Relaxed structures: P-62m Pt2Ge(10-10) on Fm-3m CoSi2(110)

5 cells of Pt2Ge(10-10) on 6 of CoSi2(110), with [1-210] along [1-1-2]; the film is strained by +3.6% and −3.1% in the plane and +0.2% along its normal. The learned potential PET-MAD placed the film on the substrate, for up to three pairs of terminations. DFT then relaxed up to 6 Å on each side of the interface, with the rest of the substrate held and the rest of the film rigid, and the same atoms of each slab alone.

The interface (42 Co, 30 Ge, 60 Pt and 84 Si atoms), relaxed in r2SCAN+rVV10:
216
Lattice="3.7533 5.3079 0 -15.0131 10.6159 0 0 0 38.4" pbc="T T F"
Co -0.004 0.003 7.674
Si -5.633 4.032 7.738
Si -1.88 4.032 7.738
Si 1.873 4.032 7.738
Co -7.511 5.311 7.674
Co -3.758 5.311 7.674
Co -0.005 5.311 7.674
Si -5.633 6.587 7.743
Si -1.879 6.587 7.743
Si 1.874 6.587 7.743
Si -13.14 9.34 7.738
Si -9.387 9.34 7.738
Si -5.633 9.34 7.738
Co -11.264 10.619 7.674
Co -7.511 10.619 7.674
Si -13.139 11.895 7.743
Si -9.386 11.895 7.743
Si -5.633 11.895 7.743
Si 0 1.322 9.517
Co -1.877 2.657 9.543
Co 1.876 2.657 9.543
Si -3.753 3.993 9.517
Si 0 3.993 9.517
Si -7.506 6.63 9.517
Si -3.753 6.63 9.517
Si 0 6.63 9.517
Co -9.384 7.964 9.543
Co -5.631 7.964 9.543
Co -1.877 7.964 9.543
Si -11.26 9.3 9.517
Si -7.507 9.3 9.517
Si -3.753 9.3 9.517
Si -11.26 11.938 9.517
Si -7.506 11.938 9.517
Co -9.384 13.272 9.543
Si -11.26 14.608 9.517
Co -0.002 0.001 11.384
Si -1.877 1.327 11.417
Si -5.63 3.987 11.419
Si -1.877 3.987 11.419
Si 1.876 3.987 11.419
Co -3.755 5.309 11.384
Co -0.002 5.309 11.384
Si -9.384 6.635 11.417
Si -5.63 6.635 11.417
Si -1.877 6.635 11.417
Si -13.137 9.294 11.419
Si -9.383 9.294 11.419
Si -5.63 9.294 11.419
Co -11.262 10.616 11.384
Co -7.509 10.616 11.384
Co -3.755 10.616 11.384
Si -13.137 11.943 11.417
Si -9.384 11.943 11.417
Si 0 1.327 13.268
Co -1.877 2.654 13.268
Co 1.877 2.654 13.268
Si -3.753 3.981 13.268
Si 0 3.981 13.268
Si -7.506 6.635 13.268
Si -3.753 6.635 13.268
Si 0 6.635 13.268
Co -9.383 7.962 13.268
Co -5.63 7.962 13.268
Co -1.877 7.962 13.268
Si -11.26 9.289 13.268
Si -7.506 9.289 13.268
Si -3.753 9.289 13.268
Si -11.26 11.943 13.268
Si -7.507 11.943 13.268
Co -9.383 13.27 13.268
Si -11.26 14.597 13.268
Si -1.879 3.988 15.13
Si 1.896 3.99 15.133
Co -3.759 5.311 15.145
Co 0.011 5.291 15.147
Si -5.64 6.62 15.134
Si -1.877 6.622 15.131
Si 1.89 6.623 15.12
Si -1.87 9.277 15.139
Co -3.762 10.588 15.112
Co -7.501 10.654 15.138
Si -9.36 6.662 15.167
Si -13.119 9.278 15.172
Si -9.367 9.297 15.158
Si -5.65 9.27 15.153
Co -14.986 10.628 15.156
Co -11.248 10.609 15.189
Si -13.107 11.964 15.167
Si -9.387 11.967 15.183
Si -3.77 9.204 16.928
Si 0.043 1.371 17.002
Co -1.911 2.642 16.98
Si -3.731 4.018 17.022
Si -0.015 3.985 17.025
Si -7.506 6.55 16.98
Si -3.786 6.6 17.027
Si -0.006 6.595 16.988
Co -1.851 7.933 17.028
Si -7.463 9.379 17.002
Si -7.466 12.013 17.003
Co -13.079 13.326 17.043
Si -11.238 14.684 17.049
Co -5.679 7.902 17.055
Co -9.292 8.009 17.081
Si -11.212 9.312 17.096
Si -11.252 11.902 17.101
Co -9.403 13.277 17.114
Si -1.902 6.558 18.714
Si 1.819 6.597 18.724
Si -5.55 3.994 18.754
Si 1.917 4.102 18.789
Si -5.686 9.257 18.819
Si -13.169 9.391 18.776
Co -3.738 10.389 18.772
Si -1.834 3.886 18.858
Si -9.182 6.631 18.867
Si -5.73 6.563 18.902
Si -9.169 9.347 18.916
Co -7.41 10.816 18.856
Si -9.404 11.907 18.938
Si -13.072 12.122 18.919
Co 0.015 0.169 18.984
Co -3.707 5.347 18.987
Co -0.041 5.318 18.956
Co -11.271 10.558 19.068
Pt -7.21 9 20.64
Pt -1.232 2.393 20.685
Pt 1.464 3.056 20.836
Ge 0.075 6.93 20.837
Pt -4.551 3.891 20.885
Pt -1.891 5.321 20.882
Pt -7.717 6.413 20.885
Pt -10.254 8.684 20.878
Ge -3.407 9.201 20.889
Pt -13.227 10.777 20.886
Pt -4.752 7.097 21.001
Ge -6.482 11.322 21.128
Ge -8.952 13.593 21.142
Ge 2.966 4.985 21.155
Pt -10.447 11.692 21.206
Pt 0.936 5.52 22.683
Pt -2.2 7.617 22.677
Pt -5.092 9.767 22.747
Ge -3.576 5.562 22.834
Pt -10.965 14.114 22.847
Ge -0.501 3.574 22.875
Ge -6.509 7.71 22.859
Ge -9.392 9.952 22.885
Pt -8 11.99 22.945
Ge -12.459 12.144 22.897
Pt 0.033 1.123 23.01
Pt -2.982 3.088 23.007
Pt -6.06 5.208 22.979
Pt -9.016 7.463 23.082
Pt -11.928 9.634 23.111
Pt 1.6 3.342 24.421
Pt -1.442 5.422 24.388
Pt -4.443 7.505 24.413
Pt -7.386 9.635 24.426
Pt -10.406 11.791 24.418
Ge 3.237 5.022 24.911
Ge 0.194 7.088 24.925
Ge -2.786 9.175 24.907
Ge -5.788 11.338 24.93
Ge -8.858 13.546 24.953
Pt -1.092 2.618 25.224
Pt -4.09 4.724 25.222
Pt -7.092 6.832 25.232
Pt -10.091 8.988 25.261
Pt -13.083 11.163 25.257
Pt 0.751 5.164 26.484
Pt -2.251 7.287 26.484
Pt -5.254 9.411 26.484
Pt -8.257 11.534 26.484
Pt -11.259 13.657 26.484
Ge 1.042 2.469 26.677
Ge -1.961 4.592 26.677
Ge -4.964 6.715 26.677
Ge -7.966 8.838 26.677
Ge -10.969 10.961 26.677
Pt -0.257 0.534 27.173
Pt -3.259 2.657 27.173
Pt -6.262 4.78 27.173
Pt -9.264 6.903 27.173
Pt -12.267 9.026 27.173
Pt 1.887 3.564 28.585
Pt -1.116 5.687 28.585
Pt -4.118 7.81 28.585
Pt -7.121 9.933 28.585
Pt -10.123 12.056 28.585
Ge 1.452 6.137 28.753
Ge -1.55 8.26 28.753
Ge -4.553 10.383 28.753
Ge -7.556 12.506 28.753
Ge -10.558 14.629 28.753
Pt -0.876 2.84 29.106
Pt -3.879 4.963 29.106
Pt -6.881 7.086 29.106
Pt -9.884 9.209 29.106
Pt -12.887 11.332 29.106
Pt 3.311 5.576 30.354
Pt 0.309 7.699 30.354
Pt -2.694 9.822 30.354
Pt -5.697 11.945 30.354
Pt -8.699 14.069 30.354
Pt 0.52 4.814 30.697
Pt -2.482 6.938 30.697
Pt -5.485 9.061 30.697
Pt -8.488 11.184 30.697
Pt -11.49 13.307 30.697
Ge 1.005 2.32 30.754
Ge -1.997 4.443 30.754
Ge -5 6.566 30.754
Ge -8.002 8.689 30.754
Ge -11.005 10.812 30.754

The strained slab of P-62m Pt2Ge(10-10) alone (30 Ge and 60 Pt atoms), relaxed in r2SCAN+rVV10:
90
Lattice="3.7533 5.3079 0 -15.0131 10.6159 0 0 0 23.04" pbc="T T F"
Ge 3.017 5.246 6.592
Ge 0.014 7.369 6.591
Ge -2.989 9.493 6.591
Ge -5.992 11.617 6.591
Ge -8.995 13.739 6.591
Pt -1.259 2.4 6.664
Pt -4.262 4.523 6.664
Pt -7.265 6.647 6.665
Pt -10.268 8.77 6.664
Pt -13.27 10.893 6.665
Pt 1.556 3.233 6.996
Pt -1.448 5.356 6.995
Pt -4.45 7.479 6.995
Pt -7.453 9.603 6.996
Pt -10.456 11.725 6.995
Pt 1.134 5.774 8.316
Pt -1.868 7.897 8.316
Pt -4.871 10.02 8.316
Pt -7.874 12.143 8.317
Pt -10.875 14.267 8.317
Ge -0.337 3.743 8.562
Ge -3.34 5.866 8.562
Ge -6.343 7.989 8.562
Ge -9.345 10.113 8.562
Ge -12.347 12.235 8.563
Pt 0.11 1.202 8.83
Pt -2.893 3.325 8.829
Pt -5.896 5.448 8.829
Pt -8.899 7.572 8.829
Pt -11.901 9.695 8.83
Pt 1.739 3.497 10.111
Pt -1.263 5.621 10.11
Pt -4.265 7.745 10.11
Pt -7.269 9.869 10.111
Pt -10.272 11.991 10.111
Ge 0.667 6.994 10.563
Ge -2.333 9.116 10.562
Ge -5.335 11.239 10.562
Ge -8.34 13.363 10.563
Ge -11.345 15.487 10.563
Pt -0.91 2.798 10.944
Pt -3.912 4.922 10.944
Pt -6.914 7.046 10.943
Pt -9.917 9.168 10.944
Pt -12.92 11.29 10.944
Pt 0.835 5.191 12.18
Pt -2.168 7.315 12.18
Pt -5.17 9.438 12.18
Pt -8.173 11.561 12.18
Pt -11.176 13.684 12.18
Ge 1.125 2.496 12.372
Ge -1.878 4.619 12.372
Ge -4.88 6.742 12.372
Ge -7.883 8.866 12.372
Ge -10.886 10.989 12.372
Pt -0.173 0.561 12.869
Pt -3.176 2.684 12.869
Pt -6.178 4.807 12.869
Pt -9.181 6.931 12.869
Pt -12.184 9.054 12.869
Pt 1.97 3.591 14.281
Pt -1.032 5.714 14.281
Pt -4.035 7.838 14.281
Pt -7.037 9.961 14.281
Pt -10.04 12.084 14.281
Ge 1.536 6.164 14.448
Ge -1.467 8.287 14.448
Ge -4.47 10.41 14.448
Ge -7.472 12.534 14.448
Ge -10.475 14.657 14.448
Pt -0.793 2.867 14.801
Pt -3.795 4.99 14.801
Pt -6.798 7.113 14.801
Pt -9.801 9.236 14.801
Pt -12.803 11.36 14.801
Pt -0.359 0.295 16.049
Pt -3.361 2.419 16.049
Pt -6.364 4.542 16.049
Pt -9.366 6.665 16.049
Pt -12.369 8.788 16.049
Ge 1.089 2.347 16.449
Ge -1.914 4.47 16.449
Pt 0.604 4.842 16.393
Ge -4.917 6.593 16.449
Pt -2.399 6.965 16.393
Ge -7.919 8.717 16.449
Pt -5.402 9.088 16.393
Ge -10.922 10.84 16.449
Pt -8.404 11.211 16.393
Pt -11.407 13.335 16.393
